Relaxed crystal structures

YbPtGa (Pnma), relaxed in r2SCAN:
{"group": "Pnma", "cell": {"a": 6.919, "b": 4.364, "c": 7.639}, "sites": [["Yb", "4c", 0.0166, 0.25, 0.1914], ["Pt", "4c", 0.2818, 0.25, 0.8952], ["Ga", "4c", 0.1652, 0.25, 0.5733]]}

MgIrGa (Pnma), relaxed in r2SCAN:
{"group": "Pnma", "cell": {"a": 6.451, "b": 3.948, "c": 7.709}, "sites": [["Mg", "4c", 0.0326, 0.25, 0.1575], ["Ir", "4c", 0.2735, 0.25, 0.8551], ["Ga", "4c", 0.148, 0.25, 0.5486]]}

MgRhGa (Pnma), relaxed in r2SCAN:
{"group": "Pnma", "cell": {"a": 6.294, "b": 3.928, "c": 7.805}, "sites": [["Mg", "4c", 0.0347, 0.25, 0.1558], ["Rh", "4c", 0.2746, 0.25, 0.8437], ["Ga", "4c", 0.1471, 0.25, 0.5407]]}

MgPtGa (Pnma), relaxed in r2SCAN:
{"group": "Pnma", "cell": {"a": 6.345, "b": 4.02, "c": 7.899}, "sites": [["Mg", "4c", 0.0371, 0.25, 0.1646], ["Pt", "4c", 0.2678, 0.25, 0.8583], ["Ga", "4c", 0.1522, 0.25, 0.5506]]}

LuIrGa (Pnma), relaxed in r2SCAN:
{"group": "Pnma", "cell": {"a": 6.666, "b": 4.255, "c": 7.665}, "sites": [["Lu", "4c", 0.0235, 0.25, 0.1849], ["Ir", "4c", 0.2672, 0.25, 0.8854], ["Ga", "4c", 0.1539, 0.25, 0.5662]]}

LaIrGa (Pnma), relaxed in r2SCAN:
{"group": "Pnma", "cell": {"a": 7.142, "b": 4.384, "c": 7.984}, "sites": [["La", "4c", 0.0309, 0.25, 0.188], ["Ir", "4c", 0.2787, 0.25, 0.8893], ["Ga", "4c", 0.1486, 0.25, 0.5689]]}

LuRuGa (Pnma), relaxed in r2SCAN:
{"group": "Pnma", "cell": {"a": 6.757, "b": 4.167, "c": 7.654}, "sites": [["Lu", "4c", 0.0157, 0.25, 0.1863], ["Ru", "4c", 0.28, 0.25, 0.889], ["Ga", "4c", 0.1641, 0.25, 0.5718]]}
